Relaxed structures: R-3m Sb(0001) on P42/mnm ZnF2(100)

7 cells of Sb(0001) on 8 of ZnF2(100), with [10-10] along [01-2]; the film is strained by +4.8% and −1.5% in the plane and −2.3% along its normal. The learned potential PET-MAD placed the film on the substrate, for up to three pairs of terminations. DFT then relaxed up to 6 Å on each side of the interface, with the rest of the substrate held and the rest of the film rigid, and the same atoms of each slab alone.

The interface (F128Sb56Zn64), relaxed in r2SCAN+rVV10:
248
Lattice="6.264 4.683 0 -6.264 14.0489 0 0 0 48" pbc="T T F"
F -0.003 1.724 7.226
F -0.003 6.407 7.226
F 3.129 6.407 7.226
F -3.135 11.09 7.226
F -0.003 11.09 7.226
F 3.129 11.09 7.226
F -3.135 15.773 7.226
F -0.003 15.773 7.226
Zn 1.564 2.306 8.199
Zn -1.568 6.989 8.199
Zn 1.564 6.989 8.199
Zn 4.696 6.989 8.199
Zn -4.7 11.672 8.199
Zn -1.568 11.672 8.199
Zn 1.564 11.672 8.199
Zn -1.568 16.355 8.199
F -0.001 3.37 9.075
F 3.131 3.37 9.075
F -3.133 8.053 9.075
F -0.001 8.053 9.075
F 3.131 8.053 9.075
F -3.133 12.736 9.075
F -0.001 12.736 9.075
F -0.001 17.419 9.075
F -1.565 5.656 9.689
F 1.568 5.656 9.689
F 4.7 5.656 9.689
F -1.565 10.339 9.689
F 1.568 10.339 9.689
F -4.697 15.022 9.689
F -1.565 15.022 9.689
F 1.568 15.022 9.689
Zn 0.001 0.006 10.574
Zn 0.001 4.689 10.574
Zn 3.133 4.689 10.574
Zn -3.131 9.372 10.574
Zn 0.001 9.372 10.574
Zn 3.133 9.372 10.574
Zn -3.131 14.055 10.574
Zn 0.001 14.055 10.574
F -1.564 3.747 11.477
F 1.568 3.747 11.477
F 4.7 3.748 11.477
F -1.564 8.43 11.477
F 1.568 8.43 11.477
F -4.696 13.113 11.477
F -1.564 13.113 11.477
F 1.568 13.113 11.477
F 0 1.41 12.012
F 0 6.093 12.012
F 3.132 6.093 12.012
F -3.132 10.775 12.012
F 0 10.775 12.012
F 3.132 10.775 12.012
F -3.132 15.458 12.012
F 0 15.458 12.012
Zn 1.566 2.341 12.919
Zn -1.566 7.024 12.919
Zn 1.566 7.024 12.919
Zn 4.698 7.024 12.919
Zn -4.698 11.707 12.919
Zn -1.566 11.707 12.919
Zn 1.566 11.707 12.919
Zn -1.566 16.39 12.919
F 0 3.265 13.842
F 3.132 3.265 13.842
F -3.132 7.948 13.842
F 0 7.948 13.842
F 3.132 7.948 13.842
F -3.132 12.631 13.842
F 0 12.631 13.842
F 0 17.314 13.842
F -1.566 5.606 14.337
F 1.566 5.606 14.337
F 4.698 5.606 14.337
F -1.566 10.289 14.337
F 1.566 10.289 14.337
F -4.698 14.972 14.337
F -1.566 14.972 14.337
F 1.566 14.972 14.337
Zn 0 0 15.26
Zn 0 4.683 15.26
Zn 3.132 4.683 15.26
Zn -3.132 9.366 15.26
Zn 0 9.366 15.26
Zn 3.132 9.366 15.26
Zn -3.132 14.049 15.26
Zn 0 14.049 15.26
F -1.566 3.759 16.184
F 1.566 3.759 16.184
F 4.698 3.76 16.184
F -1.566 8.442 16.184
F 1.566 8.442 16.184
F -4.698 13.125 16.184
F -1.566 13.125 16.184
F 1.566 13.125 16.184
F 0 1.418 16.678
F 0 6.101 16.678
F 3.132 6.101 16.678
F -3.132 10.784 16.678
F 0 10.784 16.678
F 3.132 10.784 16.678
F -3.132 15.467 16.678
F 0 15.467 16.678
Zn 1.566 2.341 17.602
Zn -1.566 7.024 17.602
Zn 1.566 7.024 17.602
Zn 4.698 7.024 17.602
Zn -4.698 11.707 17.602
Zn -1.566 11.707 17.602
Zn 1.566 11.707 17.602
Zn -1.566 16.39 17.602
F 0 3.265 18.525
F 3.132 3.265 18.525
F -3.132 7.948 18.525
F 0 7.948 18.525
F 3.132 7.948 18.525
F -3.132 12.631 18.525
F 0 12.631 18.525
F 0 17.314 18.525
F -1.566 5.606 19.02
F 1.566 5.606 19.02
F 4.698 5.606 19.02
F -1.566 10.289 19.02
F 1.566 10.289 19.02
F -4.698 14.972 19.02
F -1.566 14.972 19.02
F 1.566 14.972 19.02
Zn 0 0 19.943
Zn 0 4.683 19.943
Zn 3.132 4.683 19.943
Zn -3.132 9.366 19.943
Zn 0 9.366 19.943
Zn 3.132 9.366 19.943
Zn -3.132 14.049 19.943
Zn 0 14.049 19.943
F -1.578 3.729 20.832
F 1.559 3.719 20.821
F 4.703 3.728 20.824
F -4.701 13.11 20.833
F -1.563 13.111 20.82
F 1.575 13.113 20.837
F -1.563 8.433 20.857
F 1.566 8.426 20.86
F -0.014 1.367 21.406
F 0.003 6.075 21.423
F 3.112 6.055 21.43
F -3.151 10.778 21.373
F 0.023 10.773 21.369
F 3.149 10.774 21.395
F -3.124 15.408 21.41
F 0.004 15.434 21.408
Zn -1.566 11.733 22.238
Zn 1.56 2.313 22.284
Zn 1.552 7.045 22.317
Zn 4.685 7.007 22.286
Zn -1.567 7.053 22.311
Zn -4.699 11.747 22.287
Zn 1.59 11.729 22.277
Zn -1.55 16.385 22.286
F 3.139 3.349 23.034
F -0.022 3.345 23.071
F -3.129 12.722 23.138
F 0.016 12.718 23.096
F -3.122 8.047 23.196
F -0.009 8.031 23.204
F 3.132 8.015 23.165
F -0.002 17.405 23.16
F -1.561 10.42 23.695
F -1.577 5.753 23.828
F 1.593 10.455 23.808
F -4.705 15.082 23.828
F 1.546 15.146 23.817
F 1.568 5.779 23.889
F 4.699 5.75 23.871
F -1.562 15.117 23.858
Zn 0.019 4.616 24.588
Zn 3.141 4.589 24.566
Zn -3.153 9.441 24.642
Zn -0.002 9.442 24.628
Zn -0.004 13.989 24.608
Zn 3.142 9.321 24.662
Zn -3.115 14.008 24.675
Zn -0.001 18.674 24.718
F 1.585 3.714 25.318
F 4.65 3.825 25.504
F -1.533 13.181 25.486
F -1.517 4.005 25.579
F 1.535 8.735 25.587
F -4.667 13.35 25.641
F 1.561 13.382 25.577
F -1.581 9.046 25.701
Sb -3.921 10.981 27.932
Sb 0.504 11.583 28.011
Sb -2.21 15.07 27.979
Sb 5.894 5.101 28.072
Sb -1.255 7.525 28.148
Sb 1.366 4.398 28.223
Sb 3.185 8.337 28.233
Sb -1.878 12.552 29.441
Sb -0.045 16.577 29.416
Sb -3.686 8.506 29.482
Sb 1.741 1.863 29.583
Sb 0.759 9.176 29.633
Sb 3.526 5.853 29.67
Sb -1.006 5.152 29.761
Sb -0.713 2.649 31.889
Sb 3.766 3.324 31.877
Sb 1.074 6.672 31.892
Sb -1.614 10.016 31.869
Sb 2.858 10.687 31.881
Sb -4.294 13.357 31.864
Sb 0.181 14.027 31.862
Sb 1.375 4.18 33.356
Sb 5.849 4.849 33.356
Sb -1.31 7.525 33.356
Sb 3.165 8.194 33.356
Sb -3.994 10.87 33.356
Sb 0.48 11.539 33.356
Sb -2.205 14.884 33.356
Sb 1.674 1.756 35.567
Sb -1.011 5.101 35.567
Sb 3.464 5.77 35.567
Sb -3.695 8.446 35.567
Sb 0.779 9.115 35.567
Sb -1.905 12.46 35.567
Sb -0.116 16.474 35.567
Sb -0.72 2.606 37.026
Sb 3.754 3.275 37.026
Sb 1.07 6.62 37.026
Sb -1.615 9.965 37.026
Sb 2.859 10.634 37.026
Sb -4.3 13.31 37.026
Sb 0.175 13.979 37.026
Sb 1.341 4.099 39.315
Sb 5.816 4.768 39.315
Sb -1.343 7.444 39.315
Sb 3.131 8.113 39.315
Sb -4.028 10.789 39.315
Sb 0.446 11.458 39.315
Sb -2.238 14.803 39.315
Sb 1.632 1.599 40.783
Sb -1.053 4.944 40.783
Sb 3.421 5.613 40.783
Sb 0.737 8.958 40.783
Sb -1.948 12.303 40.783
Sb 2.527 12.972 40.783
Sb -0.158 16.317 40.783

The strained slab of R-3m Sb(0001) alone (Sb56), relaxed in r2SCAN+rVV10:
56
Lattice="6.264 4.683 0 -6.264 14.0489 0 0 0 25.92" pbc="T T F"
Sb 1.397 4.326 6.609
Sb 5.872 4.994 6.608
Sb -1.287 7.671 6.608
Sb 3.187 8.34 6.607
Sb -3.972 11.015 6.606
Sb 0.502 11.685 6.605
Sb -2.182 15.029 6.607
Sb 1.702 1.844 8.101
Sb -0.983 5.19 8.101
Sb 3.492 5.859 8.101
Sb -3.668 8.534 8.101
Sb 0.806 9.204 8.101
Sb -1.878 12.547 8.101
Sb -0.088 16.561 8.101
Sb -0.725 2.661 10.379
Sb 3.749 3.33 10.379
Sb 1.064 6.675 10.379
Sb -1.62 10.02 10.379
Sb 2.854 10.689 10.379
Sb -4.305 13.365 10.379
Sb 0.169 14.034 10.379
Sb 1.365 4.185 11.856
Sb 5.839 4.854 11.856
Sb -1.32 7.53 11.856
Sb 3.154 8.199 11.856
Sb -4.005 10.875 11.856
Sb 0.47 11.544 11.856
Sb -2.215 14.889 11.856
Sb 1.664 1.76 14.067
Sb -1.021 5.105 14.067
Sb 3.454 5.774 14.067
Sb -3.705 8.45 14.067
Sb 0.769 9.12 14.067
Sb -1.916 12.464 14.067
Sb -0.126 16.478 14.067
Sb -0.73 2.611 15.527
Sb 3.744 3.28 15.527
Sb 1.06 6.625 15.527
Sb -1.625 9.97 15.527
Sb 2.849 10.639 15.527
Sb -4.31 13.315 15.527
Sb 0.165 13.984 15.527
Sb 1.331 4.104 17.815
Sb 5.805 4.773 17.815
Sb -1.354 7.449 17.815
Sb 3.121 8.118 17.815
Sb -4.038 10.794 17.815
Sb 0.436 11.463 17.815
Sb -2.248 14.808 17.815
Sb 1.622 1.604 19.284
Sb -1.063 4.949 19.284
Sb 3.411 5.618 19.284
Sb 0.727 8.963 19.284
Sb -1.958 12.308 19.284
Sb 2.516 12.977 19.284
Sb -0.168 16.322 19.284
